Relaxed point defects in In2AsP (R3m)

Each is one defect in a periodic cell, named by the atoms that it adds and removes. Nearby atoms may have rearranged, and its site needn't be the most stable one. Unless it was free, the lattice is the bulk crystal's, which may come from another functional.

One P vacancy (As12In24P11, charge +3), relaxed in r2SCAN:
47
Lattice="-8.4937 2.4519 -6.9374 -2.1234 -8.5817 -6.9374 -10.6171 1.226 6.9374" pbc="T T T"
In -10.604 -3.125 -10.299
As -4.329 -7.298 -7.871
As -14.898 -3.66 -7.85
As -8.491 -0.08 -7.867
As -10.617 -3.71 -7.8
As -6.343 -3.652 -7.848
In -16.989 -4.944 -6.962
In -12.804 -4.878 -6.944
In -8.431 -4.865 -6.931
In -14.869 -1.228 -6.92
In -10.663 -1.213 -6.938
P -16.944 -4.858 -4.405
P -12.719 -4.921 -4.394
P -8.468 -4.889 -4.388
P -4.282 -4.896 -4.407
P -10.621 -1.297 -4.393
P -6.38 -1.257 -4.405
P -19.053 -1.202 -4.406
P -14.861 -1.222 -4.38
P -12.802 2.484 -4.394
In -14.832 -6.121 -3.6
In -10.578 -6.104 -3.606
In -12.78 -2.498 -3.581
In -4.249 -2.452 -3.58
In -14.923 1.218 -3.581
In -6.382 -6.117 -3.524
In -8.486 -2.469 -3.524
In -16.956 -2.428 -3.525
In -11.113 0.938 -3.38
In -5.886 0.964 -3.358
As -10.576 -6.102 -0.939
As -8.495 -2.485 -0.913
As -4.27 -2.464 -0.944
As -12.728 -2.416 -0.948
As -14.828 1.222 -0.947
As -10.596 1.241 -0.884
As -6.401 1.246 -0.86
In -10.653 -3.654 -0.025
In -14.817 -3.625 -0.022
In -8.507 -0.063 -0.006
In -16.926 0.03 -0.021
In -12.734 0.005 0.036
In -4.263 -0.045 0
P -8.495 0.032 2.543
P -12.742 0 2.579
In -10.59 -1.195 3.342
In -10.644 1.225 6.354

One P vacancy (As12In24P11, charge -3), relaxed in r2SCAN:
47
Lattice="-8.4937 2.4519 -6.9374 -2.1234 -8.5817 -6.9374 -10.6171 1.226 6.9374" pbc="T T T"
In -10.313 -5.945 -13.23
In -10.817 -4.07 -10.872
As -10.629 -3.697 -8.052
As -14.828 -3.683 -7.882
As -6.385 -3.682 -7.903
As -4.075 -7.454 -7.732
As -8.497 0.207 -7.731
In -8.541 -4.931 -7.032
In -4.29 -4.945 -6.952
In -10.572 -1.253 -6.967
In -6.432 -1.233 -6.954
In -16.943 -4.884 -6.899
In -12.684 -4.905 -6.934
P -8.527 -4.919 -4.451
P -12.763 -4.88 -4.36
P -4.309 -4.881 -4.394
P -6.385 -1.287 -4.397
P -14.872 -1.229 -4.375
P -10.618 -1.145 -4.388
P -12.671 2.414 -4.384
P -17.05 -4.956 -4.335
P -19.189 -1.247 -4.336
In -6.829 1.252 -3.931
In -6.406 -6.16 -3.623
In -10.634 -6.136 -3.578
In -17.032 -2.475 -3.614
In -8.54 -2.463 -3.623
In -12.698 -2.41 -3.56
In -14.81 1.244 -3.557
In -10.151 1.497 -3.564
In -14.887 -6.124 -3.475
In -4.289 -2.471 -3.549
As -6.393 1.227 -1.116
As -10.555 -6.094 -0.938
As -12.751 -2.455 -0.899
As -8.484 -2.411 -0.944
As -4.238 -2.444 -0.909
As -14.872 1.223 -0.898
As -10.65 1.211 -0.872
In -6.371 -3.673 -0.013
In -10.58 -3.647 0.036
In -8.469 0.057 0.004
In -4.249 0.055 -0.027
In -12.752 -0.006 0.067
P -12.756 -0.007 2.629
P -8.484 -0.027 2.58
In -10.624 -1.244 3.464

One P vacancy (As12In24P11, charge +1), relaxed in r2SCAN:
47
Lattice="-8.4937 2.4519 -6.9374 -2.1234 -8.5817 -6.9374 -10.6171 1.226 6.9374" pbc="T T T"
In -10.639 -3.269 -10.391
As -14.902 -3.675 -7.873
As -4.189 -7.409 -7.816
As -10.656 -3.728 -7.844
As -6.389 -3.681 -7.836
As -8.517 0.087 -7.814
In -12.808 -4.955 -6.951
In -17.04 -4.889 -6.965
In -10.606 -1.234 -6.985
In -8.504 -4.906 -6.91
In -8.67 2.361 -6.39
P -16.925 -4.888 -4.38
P -12.726 -4.881 -4.387
P -4.31 -4.882 -4.437
P -6.381 -1.289 -4.434
P -19.068 -1.18 -4.379
P -14.872 -1.226 -4.402
P -10.603 -1.197 -4.431
P -12.716 2.452 -4.43
P -8.552 -4.933 -4.342
In -10.414 1.35 -3.86
In -6.409 -6.151 -3.576
In -8.532 -2.467 -3.573
In -12.735 -2.413 -3.584
In -4.215 -2.435 -3.608
In -14.837 1.218 -3.583
In -14.791 -6.154 -3.537
In -10.682 -6.165 -3.466
In -16.983 -2.447 -3.525
In -6.01 0.998 -3.442
As -10.568 1.258 -1.119
As -4.245 -2.449 -0.97
As -8.512 -2.48 -0.935
As -12.729 -2.446 -0.947
As -14.857 1.236 -0.946
As -6.435 1.222 -0.901
As -10.808 -6.235 -0.751
In -14.855 -3.698 -0.07
In -17.007 0.028 -0.067
In -12.694 0.03 -0.112
In -10.628 -3.725 -0.026
In -6.365 -3.672 -0.031
In -8.578 -0.027 -0.015
In -4.25 0.016 -0.045
P -12.707 0.023 2.484
P -8.476 0.005 2.549
In -10.607 -1.152 3.403

One P vacancy (As12In24P11, charge -1), loosely relaxed in r2SCAN:
47
Lattice="-8.4937 2.4519 -6.9374 -2.1234 -8.5817 -6.9374 -10.6171 1.226 6.9374" pbc="T T T"
In -10.444 -6.086 -12.938
In -10.775 -3.882 -10.788
As -10.625 -3.686 -8.03
As -14.858 -3.669 -7.88
As -6.401 -3.703 -7.888
As -4.01 -7.467 -7.712
As -8.472 0.23 -7.735
In -8.559 -4.94 -6.991
In -4.284 -4.95 -6.977
In -10.544 -1.219 -7.047
In -6.424 -1.247 -6.978
In -16.963 -4.883 -6.9
In -12.701 -4.844 -6.943
P -12.768 2.51 -4.46
P -12.731 -4.875 -4.365
P -8.574 -4.936 -4.387
P -4.308 -4.832 -4.42
P -6.343 -1.312 -4.421
P -14.868 -1.217 -4.394
P -10.584 -1.211 -4.442
P -16.956 -4.937 -4.339
P -19.157 -1.226 -4.342
In -6.554 1.209 -3.894
In -6.392 -6.072 -3.598
In -17.025 -2.47 -3.591
In -8.472 -2.475 -3.596
In -12.736 -2.416 -3.559
In -4.22 -2.432 -3.592
In -14.857 1.226 -3.559
In -10.717 1.227 -3.592
In -10.676 -6.165 -3.462
In -14.828 -6.134 -3.462
As -6.387 1.236 -1.122
As -8.495 -2.454 -0.94
As -12.737 -2.449 -0.919
As -4.222 -2.431 -0.948
As -14.866 1.236 -0.919
As -10.554 1.271 -0.948
As -10.697 -6.181 -0.751
In -4.207 0.075 -0.13
In -10.6 -3.677 0.035
In -6.347 -3.659 -0.031
In -12.727 0.013 -0.037
In -8.424 0.008 -0.024
P -12.697 0.033 2.541
P -8.486 -0.006 2.556
In -10.623 -1.221 3.451

One P vacancy (As12In24P11, charge +2, atomic moments summing to 0.4 μB), relaxed in r2SCAN:
47
Lattice="-8.4937 2.4519 -6.9374 -2.1234 -8.5817 -6.9374 -10.6171 1.226 6.9374" pbc="T T T"
In -10.623 -3.245 -10.38
As -14.888 -3.663 -7.865
As -6.365 -3.669 -7.851
As -4.261 -7.342 -7.841
As -10.633 -3.728 -7.842
As -8.494 -0.008 -7.841
In -16.999 -4.906 -6.96
In -10.627 -1.235 -6.979
In -12.8 -4.909 -6.943
In -8.466 -4.887 -6.924
In -8.545 2.431 -6.916
P -16.936 -4.872 -4.393
P -12.73 -4.901 -4.389
P -8.514 -4.915 -4.372
P -4.3 -4.878 -4.42
P -10.61 -1.276 -4.426
P -6.376 -1.278 -4.42
P -19.061 -1.191 -4.394
P -14.863 -1.223 -4.389
P -12.782 2.483 -4.424
In -14.816 -6.14 -3.557
In -6.395 -6.123 -3.553
In -12.76 -2.457 -3.573
In -8.499 -2.476 -3.552
In -4.224 -2.435 -3.578
In -10.825 1.105 -3.573
In -14.881 1.215 -3.571
In -10.637 -6.138 -3.547
In -16.971 -2.437 -3.535
In -6.003 1.011 -3.44
As -10.594 1.242 -0.966
As -10.66 -6.15 -0.872
As -8.496 -2.474 -0.928
As -4.251 -2.452 -0.947
As -12.725 -2.436 -0.941
As -14.845 1.236 -0.939
As -6.424 1.24 -0.901
In -14.84 -3.653 -0.04
In -10.627 -3.681 -0.024
In -6.367 -3.672 -0.004
In -16.961 0.017 -0.04
In -12.729 0.01 -0.03
In -8.531 -0.043 -0.003
In -4.262 -0.003 -0.04
P -12.724 0.012 2.537
P -8.487 0.014 2.55
In -10.603 -1.174 3.381

One P vacancy (As12In24P11, charge -2, atomic moments summing to 0.5 μB), relaxed in r2SCAN:
47
Lattice="-8.4937 2.4519 -6.9374 -2.1234 -8.5817 -6.9374 -10.6171 1.226 6.9374" pbc="T T T"
In -10.532 -6.085 -12.7
In -10.67 -3.807 -10.796
As -10.625 -3.7 -8.038
As -14.863 -3.677 -7.884
As -6.395 -3.693 -7.873
As -4.014 -7.498 -7.695
As -8.501 0.274 -7.698
In -4.283 -4.974 -6.972
In -12.708 -4.902 -6.975
In -8.553 -4.938 -6.989
In -10.547 -1.24 -7.036
In -6.451 -1.222 -6.973
In -16.993 -4.87 -6.912
P -12.726 -4.919 -4.387
P -8.549 -4.929 -4.385
P -4.29 -4.857 -4.41
P -10.628 -1.269 -4.446
P -6.353 -1.285 -4.411
P -14.861 -1.221 -4.392
P -12.796 2.473 -4.449
P -16.915 -4.924 -4.34
P -19.096 -1.156 -4.338
In -6.502 1.25 -3.866
In -10.544 1.281 -3.806
In -6.382 -6.115 -3.608
In -17.004 -2.461 -3.58
In -12.739 -2.463 -3.568
In -8.491 -2.46 -3.603
In -4.24 -2.447 -3.597
In -14.88 1.237 -3.571
In -14.815 -6.156 -3.451
In -10.648 -6.143 -3.434
As -6.396 1.233 -1.108
As -10.585 1.251 -1.066
As -12.742 -2.467 -0.919
As -8.496 -2.444 -0.943
As -4.225 -2.437 -0.95
As -14.881 1.237 -0.921
As -10.765 -6.212 -0.722
In -12.717 0.018 -0.067
In -4.229 0.071 -0.102
In -10.592 -3.697 0.028
In -6.352 -3.663 -0.033
In -8.481 0.037 -0.041
P -12.712 0.021 2.529
P -8.506 0.026 2.548
In -10.618 -1.169 3.48

One P vacancy (As12In24P11, charge -4, atomic moments summing to 0.6 μB), relaxed in r2SCAN:
47
Lattice="-8.4937 2.4519 -6.9374 -2.1234 -8.5817 -6.9374 -10.6171 1.226 6.9374" pbc="T T T"
In -10.51 -6.056 -13.229
In -10.649 -4.205 -10.795
As -10.618 -3.686 -7.993
As -14.834 -3.683 -7.875
As -6.368 -3.674 -7.872
As -4.136 -7.444 -7.789
As -8.518 0.153 -7.788
In -8.531 -4.924 -6.987
In -4.274 -4.963 -6.918
In -16.982 -4.866 -6.915
In -12.684 -4.926 -6.943
In -10.587 -1.26 -6.94
In -6.441 -1.213 -6.922
P -4.193 -4.951 -4.359
P -17.02 -4.925 -4.353
P -12.745 -4.916 -4.37
P -8.474 -4.889 -4.409
P -19.146 -1.235 -4.352
P -14.854 -1.219 -4.376
P -10.637 -1.181 -4.368
P -6.389 -1.15 -4.363
P -12.706 2.416 -4.365
In -6.859 1.466 -3.857
In -10.16 1.485 -3.723
In -6.344 -6.152 -3.621
In -10.593 -6.115 -3.551
In -17.004 -2.46 -3.604
In -4.33 -2.492 -3.603
In -12.707 -2.45 -3.563
In -8.504 -2.415 -3.621
In -14.843 1.257 -3.564
In -14.896 -6.127 -3.514
As -6.38 1.233 -1.057
As -10.642 1.215 -0.962
As -10.651 -6.148 -0.911
As -12.748 -2.465 -0.9
As -8.488 -2.417 -0.938
As -4.234 -2.44 -0.933
As -14.881 1.229 -0.901
In -10.581 -3.69 0.024
In -6.358 -3.666 -0.016
In -12.733 0.005 0.033
In -4.266 0.047 0.001
In -8.488 0.067 -0.004
P -12.769 -0.013 2.599
P -8.507 0.003 2.57
In -10.632 -1.249 3.426

One As vacancy (As11In24P12, charge +3), relaxed in r2SCAN:
47
Lattice="-8.4937 2.4519 -6.9374 -2.1234 -8.5817 -6.9374 -10.6171 1.226 6.9374" pbc="T T T"
P -10.6 -6.119 -11.251
In -10.668 -3.655 -10.49
As -4.251 -7.299 -7.873
As -10.617 -3.666 -7.861
As -6.376 -3.68 -7.867
As -14.889 -3.606 -7.892
As -8.444 -0.024 -7.871
In -12.757 -4.875 -6.985
In -8.495 -4.908 -6.981
In -4.279 -4.874 -6.883
In -6.363 -1.267 -6.881
In -14.809 -1.194 -6.868
In -10.614 -1.226 -6.939
In -16.601 -5.137 -6.76
In -8.875 2.237 -6.759
P -12.79 -4.875 -4.395
P -8.486 -4.903 -4.396
P -4.278 -4.898 -4.355
P -6.379 -1.255 -4.354
P -10.604 -1.198 -4.384
P -12.711 2.445 -4.388
P -17.004 -4.9 -4.314
P -19.117 -1.24 -4.313
P -14.846 -1.215 -4.343
In -10.641 -6.143 -4.105
In -14.86 -6.178 -3.563
In -6.382 -6.165 -3.602
In -16.952 -2.432 -3.561
In -12.698 -2.421 -3.599
In -8.527 -2.45 -3.603
In -14.819 1.249 -3.599
In -6.377 1.172 -3.555
In -4.262 -2.462 -3.545
In -10.62 1.225 -3.513
As -12.789 -2.465 -0.958
As -8.444 -2.515 -0.957
As -14.902 1.191 -0.958
As -4.226 -2.445 -0.921
As -10.613 1.228 -0.892
As -6.361 1.217 -0.926
In -8.477 -0.033 -0.051
In -12.741 0.001 -0.014
In -4.249 -0.004 -0.005
In -10.627 -3.229 0.177
P -8.494 -0.055 2.54
P -12.768 -0.018 2.546
In -10.654 -1.197 3.376

One As vacancy (As11In24P12, charge -3), relaxed in r2SCAN:
47
Lattice="-8.4937 2.4519 -6.9374 -2.1234 -8.5817 -6.9374 -10.6171 1.226 6.9374" pbc="T T T"
P -10.586 -6.112 -11.182
In -10.572 -3.624 -10.47
As -6.428 -3.712 -7.926
As -4.012 -7.421 -7.814
As -15.097 -3.769 -7.842
As -10.679 -3.584 -7.823
As -8.434 0.232 -7.814
In -17.64 -4.873 -7.238
In -8.568 -4.946 -6.983
In -12.855 -4.845 -6.886
In -10.545 -1.107 -6.923
In -20.63 -4.56 -6.778
P -16.983 -4.923 -4.51
P -19.124 -1.215 -4.514
P -8.455 -4.88 -4.437
P -4.235 -4.901 -4.407
P -14.884 -1.238 -4.439
P -10.615 -1.201 -4.357
P -6.362 -1.216 -4.407
P -12.717 2.444 -4.357
P -12.653 -4.929 -4.333
In -17.039 -2.483 -3.651
In -14.844 -6.074 -3.554
In -12.778 -2.465 -3.576
In -8.469 -2.459 -3.551
In -4.229 -2.441 -3.592
In -14.892 1.201 -3.578
In -6.366 -6.103 -3.55
In -10.6 1.236 -3.497
In -6.302 1.239 -3.528
In -10.424 -6.014 -3.048
As -8.689 -2.604 -0.904
As -4.271 -2.467 -0.928
As -12.758 -2.425 -0.932
As -6.315 1.127 -0.881
As -14.847 1.196 -0.934
As -10.579 1.249 -0.857
In -10.913 -4.264 -0.312
In -14.891 -3.69 -0.071
In -6.461 -3.729 -0.073
In -17.011 -0.017 -0.07
In -12.729 0.005 0.014
In -4.103 0.001 0.014
In -8.5 -0.123 0.052
P -12.71 0.015 2.578
P -8.47 0.091 2.608
In -10.555 -1.242 3.382

One As vacancy (As11In24P12, charge +1), relaxed in r2SCAN:
47
Lattice="-8.4937 2.4519 -6.9374 -2.1234 -8.5817 -6.9374 -10.6171 1.226 6.9374" pbc="T T T"
P -10.583 -6.069 -11.336
In -10.632 -3.656 -10.444
As -14.895 -3.619 -7.878
As -4.17 -7.33 -7.835
As -6.451 -3.677 -7.849
As -10.62 -3.553 -7.812
As -8.434 0.299 -7.846
In -8.573 -4.972 -6.987
In -12.734 -4.853 -6.957
In -6.488 -1.216 -6.931
In -10.548 -1.055 -6.915
In -16.657 -5.149 -6.772
P -12.792 -4.862 -4.367
P -8.505 -4.908 -4.385
P -4.261 -4.899 -4.395
P -19.152 -1.244 -4.407
P -10.609 -1.187 -4.363
P -6.411 -1.243 -4.367
P -12.717 2.451 -4.372
P -17.027 -4.894 -4.305
P -14.879 -1.218 -4.346
In -10.658 -6.141 -3.936
In -6.367 -6.138 -3.605
In -4.273 -2.455 -3.59
In -17.034 -2.407 -3.552
In -14.829 1.238 -3.558
In -10.567 1.263 -3.582
In -14.878 -6.155 -3.52
In -8.525 -2.458 -3.525
In -12.733 -2.399 -3.536
In -6.427 1.199 -3.539
As -8.659 -2.692 -0.88
As -12.697 -2.506 -0.915
As -4.258 -2.435 -0.937
As -14.877 1.116 -0.916
As -6.391 1.116 -0.896
As -10.583 1.264 -0.927
In -12.387 -6.909 -0.031
In -10.806 -4.198 -0.042
In -14.902 -3.619 -0.038
In -6.391 -3.625 0.041
In -8.563 -0.163 -0.03
In -12.671 -0.053 -0.005
In -4.184 0.004 0.008
P -8.499 -0.052 2.566
P -12.757 0.001 2.55
In -10.651 -1.24 3.387

One As vacancy (As11In24P12, charge -1), relaxed in r2SCAN:
47
Lattice="-8.4937 2.4519 -6.9374 -2.1234 -8.5817 -6.9374 -10.6171 1.226 6.9374" pbc="T T T"
P -10.582 -6.053 -11.315
In -10.598 -3.642 -10.401
As -4.23 -7.304 -7.921
As -6.483 -3.702 -7.88
As -14.888 -3.784 -7.818
As -10.624 -3.551 -7.759
As -8.415 0.382 -7.783
In -17.399 -4.792 -7.453
In -14.895 -1.309 -6.966
In -6.443 -1.212 -6.994
In -8.585 -5.004 -6.93
In -10.518 -1.041 -6.903
In -12.692 -4.902 -6.799
P -17.083 -4.869 -4.665
P -4.215 -4.898 -4.399
P -14.853 -1.318 -4.398
P -6.393 -1.25 -4.394
P -12.723 2.433 -4.371
P -8.455 -4.959 -4.345
P -19.137 -1.174 -4.32
P -10.588 -1.202 -4.344
P -12.579 -5.004 -4.2
In -14.917 -6.05 -3.666
In -17.041 -2.504 -3.612
In -4.243 -2.439 -3.592
In -14.83 1.114 -3.558
In -6.351 1.233 -3.619
In -10.57 1.262 -3.568
In -6.293 -6.14 -3.53
In -12.711 -2.49 -3.542
In -8.492 -2.502 -3.524
In -10.38 -6.337 -3.271
As -8.683 -2.729 -0.874
As -4.259 -2.466 -0.928
As -12.766 -2.397 -0.906
As -6.378 1.116 -0.948
As -14.87 1.184 -0.929
As -10.548 1.26 -0.905
In -12.4 -6.74 -0.006
In -14.927 -3.616 -0.046
In -8.532 -0.195 -0.039
In -12.709 0.048 0.001
In -4.194 -0.004 0.003
In -10.954 -4.078 0.055
P -8.439 -0.085 2.538
P -12.733 0.035 2.561
In -10.6 -1.17 3.446

One As vacancy (As11In24P12, charge +2, atomic moments summing to 0.4 μB), relaxed in r2SCAN:
47
Lattice="-8.4937 2.4519 -6.9374 -2.1234 -8.5817 -6.9374 -10.6171 1.226 6.9374" pbc="T T T"
P -10.587 -6.111 -11.319
In -10.666 -3.69 -10.468
As -4.176 -7.351 -7.869
As -14.923 -3.636 -7.87
As -8.452 0.059 -7.868
As -6.416 -3.705 -7.843
As -10.645 -3.631 -7.835
In -12.773 -4.889 -6.957
In -8.555 -4.941 -6.959
In -4.295 -4.915 -6.922
In -6.404 -1.264 -6.921
In -14.831 -1.209 -6.886
In -10.595 -1.166 -6.931
In -16.815 -5.064 -6.821
P -12.79 -4.882 -4.374
P -8.502 -4.911 -4.366
P -4.268 -4.91 -4.372
P -10.605 -1.201 -4.38
P -6.383 -1.243 -4.371
P -12.715 2.448 -4.381
P -17.03 -4.906 -4.322
P -19.133 -1.261 -4.321
P -14.864 -1.227 -4.346
In -10.652 -6.148 -3.905
In -14.881 -6.159 -3.562
In -6.374 -6.151 -3.585
In -4.263 -2.463 -3.577
In -12.715 -2.422 -3.586
In -8.512 -2.448 -3.587
In -14.828 1.232 -3.585
In -10.592 1.241 -3.576
In -16.979 -2.448 -3.539
In -6.405 1.19 -3.533
As -12.804 -2.451 -0.95
As -8.483 -2.525 -0.935
As -4.24 -2.451 -0.936
As -14.898 1.17 -0.949
As -10.593 1.238 -0.929
As -6.345 1.177 -0.9
In -12.628 -7.29 -0.004
In -12.713 0.017 -0.006
In -8.495 -0.038 -0.017
In -4.185 -0.014 0.005
In -10.666 -3.434 0.12
P -12.757 -0.01 2.544
P -8.5 -0.051 2.566
In -10.65 -1.227 3.377

One As vacancy (As11In24P12, charge -2, atomic moments summing to 0.5 μB), relaxed in r2SCAN:
47
Lattice="-8.4937 2.4519 -6.9374 -2.1234 -8.5817 -6.9374 -10.6171 1.226 6.9374" pbc="T T T"
P -10.552 -6.079 -11.274
In -10.586 -3.635 -10.443
As -6.461 -3.722 -7.886
As -4.061 -7.39 -7.839
As -15.049 -3.78 -7.832
As -10.665 -3.571 -7.798
As -8.419 0.293 -7.798
In -17.57 -4.875 -7.278
In -8.594 -4.98 -6.953
In -12.809 -4.862 -6.872
In -10.533 -1.079 -6.923
P -17.012 -4.91 -4.536
P -8.46 -4.914 -4.387
P -4.23 -4.902 -4.396
P -14.88 -1.269 -4.422
P -19.125 -1.192 -4.403
P -10.601 -1.199 -4.358
P -6.375 -1.229 -4.4
P -12.713 2.439 -4.368
P -12.646 -4.94 -4.297
In -14.871 -6.072 -3.574
In -17.038 -2.497 -3.615
In -12.753 -2.46 -3.562
In -4.235 -2.44 -3.594
In -14.86 1.166 -3.57
In -6.318 1.234 -3.554
In -10.568 1.256 -3.555
In -6.338 -6.124 -3.538
In -8.481 -2.472 -3.545
In -10.456 -6.17 -3.221
As -8.688 -2.654 -0.897
As -4.268 -2.471 -0.93
As -12.786 -2.392 -0.923
As -6.334 1.117 -0.9
As -14.853 1.174 -0.934
As -10.552 1.262 -0.9
In -10.944 -4.115 -0.098
In -14.909 -3.674 -0.054
In -6.443 -3.747 -0.053
In -17.029 -0.014 -0.062
In -12.153 -6.885 0.041
In -8.514 -0.151 0.003
In -12.708 0.037 0.003
In -4.124 -0.005 0.005
P -12.719 0.026 2.568
P -8.458 0.002 2.566
In -10.58 -1.207 3.418

One As vacancy (As11In24P12, charge -4, atomic moments summing to 0.6 μB), relaxed in r2SCAN:
47
Lattice="-8.4937 2.4519 -6.9374 -2.1234 -8.5817 -6.9374 -10.6171 1.226 6.9374" pbc="T T T"
P -10.614 -6.13 -11.259
In -10.563 -3.661 -10.488
As -6.356 -3.669 -7.888
As -4.09 -7.424 -7.823
As -15.026 -3.75 -7.85
As -10.644 -3.644 -7.835
As -8.477 0.165 -7.824
In -17.651 -4.642 -7.203
In -12.829 -4.867 -6.905
In -8.496 -4.904 -6.949
In -20.703 -4.604 -6.921
In -10.567 -1.169 -6.932
P -16.987 -4.905 -4.479
P -19.113 -1.226 -4.483
P -12.693 -4.939 -4.355
P -8.49 -4.899 -4.407
P -4.221 -4.905 -4.403
P -14.871 -1.23 -4.406
P -10.622 -1.222 -4.362
P -6.358 -1.202 -4.402
P -12.738 2.449 -4.361
In -14.877 -6.087 -3.556
In -6.368 -6.092 -3.553
In -17.03 -2.475 -3.609
In -8.461 -2.464 -3.551
In -4.227 -2.44 -3.588
In -12.774 -2.49 -3.537
In -14.912 1.217 -3.536
In -10.607 1.232 -3.513
In -6.327 1.265 -3.544
In -10.531 -6.074 -3.026
As -12.631 -2.517 -0.893
As -8.635 -2.55 -0.909
As -4.264 -2.465 -0.922
As -10.616 1.226 -0.868
As -6.347 1.186 -0.892
As -14.862 1.351 -0.892
In -10.717 -4.385 -0.272
In -14.825 -3.695 -0.069
In -6.44 -3.717 -0.06
In -16.981 0.044 -0.068
In -8.503 -0.089 0.037
In -12.802 -0.038 -0.041
In -4.164 0.009 0.005
P -12.723 0.008 2.549
P -8.498 0.061 2.588
In -10.583 -1.262 3.381

One In vacancy (As12In23P12, charge -3), relaxed in r2SCAN:
47
Lattice="-8.4937 2.4519 -6.9374 -2.1234 -8.5817 -6.9374 -10.6171 1.226 6.9374" pbc="T T T"
P -10.612 -6.125 -11.535
In -10.601 -3.795 -10.522
As -14.867 -3.703 -7.855
As -10.61 -3.628 -7.851
As -3.883 -7.613 -7.759
As -6.337 -3.66 -7.835
As -8.534 0.442 -7.759
In -4.249 -5.103 -7.021
In -8.488 -4.9 -6.958
In -17.106 -4.825 -6.979
In -10.491 -1.12 -7.009
In -6.543 -1.13 -7.023
In -12.716 -4.898 -6.905
P -16.987 -4.918 -4.383
P -8.486 -4.903 -4.376
P -4.219 -4.928 -4.415
P -19.121 -1.22 -4.385
P -14.865 -1.23 -4.376
P -10.617 -1.196 -4.401
P -6.378 -1.191 -4.417
P -12.714 2.436 -4.403
P -12.736 -4.929 -4.348
In -6.344 -6.139 -3.582
In -17.017 -2.47 -3.55
In -12.719 -2.461 -3.559
In -4.266 -2.462 -3.606
In -8.488 -2.429 -3.585
In -14.858 1.244 -3.56
In -10.504 1.291 -3.586
In -6.466 1.298 -3.586
In -14.891 -6.139 -3.421
In -10.591 -6.12 -3.406
As -12.742 -2.486 -0.905
As -8.517 -2.446 -0.92
As -4.247 -2.45 -0.937
As -14.894 1.242 -0.906
As -10.619 1.222 -0.909
As -6.326 1.209 -0.915
As -10.907 -6.301 -0.806
In -4.094 0.059 -0.073
In -10.609 -3.824 -0.044
In -6.371 -3.679 -0.018
In -12.77 -0.018 0
In -8.474 0.012 0.031
P -12.741 -0.002 2.558
P -8.511 0.008 2.588
In -10.639 -1.248 3.516

One interstitial P atom (As12In24P13, charge +1), loosely relaxed in r2SCAN:
49
Lattice="-8.4937 2.4519 -6.9374 -2.1234 -8.5817 -6.9374 -10.6171 1.226 6.9374" pbc="T T T"
P -10.616 -6.007 -11.251
In -10.61 -3.497 -10.448
As -4.261 -7.377 -7.872
As -14.859 -3.734 -7.875
As -6.381 -3.717 -7.889
As -8.571 0.118 -7.881
As -10.613 -3.691 -7.818
In -4.275 -4.953 -6.954
In -2.132 -8.483 -6.858
In -16.985 -4.925 -6.946
In -12.738 -4.92 -6.917
In -8.489 -4.931 -6.936
In -14.877 -1.303 -6.942
In -10.628 -1.33 -6.733
P -6.526 -1.133 -4.472
P -16.982 -4.909 -4.401
P -12.726 -4.876 -4.37
P -8.495 -4.898 -4.378
P -4.311 -4.94 -4.408
P -19.045 -1.255 -4.439
P -14.847 -1.232 -4.384
P -12.721 2.429 -4.372
P -10.634 -1.187 -4.235
In -4.53 -2.498 -3.741
In -6.408 -6.169 -3.572
In -14.849 -6.074 -3.569
In -10.62 -6.097 -3.56
In -16.957 -2.483 -3.586
In -6.383 1.297 -3.58
In -8.52 -2.47 -3.543
In -12.763 -2.447 -3.517
In -14.803 1.193 -3.541
In -10.58 1.299 -3.515
P -2.116 -2.344 -2.314
As -4.228 -2.447 -0.957
As -6.34 1.221 -0.953
As -10.606 -6.157 -0.932
As -12.748 -2.518 -0.892
As -8.455 -2.454 -0.918
As -14.865 1.197 -0.899
As -10.617 1.213 -0.874
In -10.577 -3.711 -0.051
In -17.041 -0.033 -0.105
In -12.737 -0.073 0.004
In -8.451 0.012 -0.045
In -4.249 -0.012 0.015
P -8.354 0.056 2.515
P -12.741 0.035 2.659
In -10.371 -1.275 3.184

One interstitial P atom (As12In24P13, charge +3), loosely relaxed in r2SCAN:
49
Lattice="-8.4937 2.4519 -6.9374 -2.1234 -8.5817 -6.9374 -10.6171 1.226 6.9374" pbc="T T T"
P -10.592 -6.109 -11.37
In -10.579 -3.668 -10.572
As -10.623 -3.952 -7.953
As -4.251 -7.557 -7.881
As -6.314 -3.645 -7.863
As -8.67 0.092 -7.882
As -14.758 -3.608 -7.843
In -12.792 -5.059 -6.941
In -16.857 -4.854 -6.891
In -8.4 -4.85 -6.901
In -20.858 -4.684 -6.919
In -10.651 -1.678 -6.858
In -4.229 -4.908 -6.838
In -14.839 -1.208 -6.806
In -6.36 -1.207 -6.837
P -12.751 -4.948 -4.394
P -8.468 -4.884 -4.381
P -10.62 -1.306 -4.353
P -16.954 -4.876 -4.346
P -4.24 -4.906 -4.313
P -19.072 -1.208 -4.346
P -14.818 -1.193 -4.295
P -6.372 -1.21 -4.312
P -12.818 2.503 -4.348
In -10.647 1.216 -3.789
In -10.6 -6.115 -3.657
In -14.865 -6.196 -3.64
In -12.747 -2.524 -3.556
In -16.952 -2.43 -3.567
In -4.202 -2.421 -3.643
In -14.936 1.27 -3.555
In -6.347 1.264 -3.633
In -6.38 -6.096 -3.527
In -8.477 -2.469 -3.531
As -10.738 1.157 -1.093
As -10.368 -5.988 -1.026
As -6.605 1.357 -1.013
As -12.717 -2.573 -0.929
As -8.384 -2.392 -0.908
As -4.071 -2.352 -0.945
As -14.952 1.305 -0.928
In -12.855 -0.071 -0.133
In -10.507 -3.595 0.047
P -2.14 -1.243 -0.045
In -8.654 0.037 -0.005
In -4.648 0.192 0.08
P -12.759 -0.005 2.426
P -8.544 0.02 2.542
In -10.68 -1.191 3.296
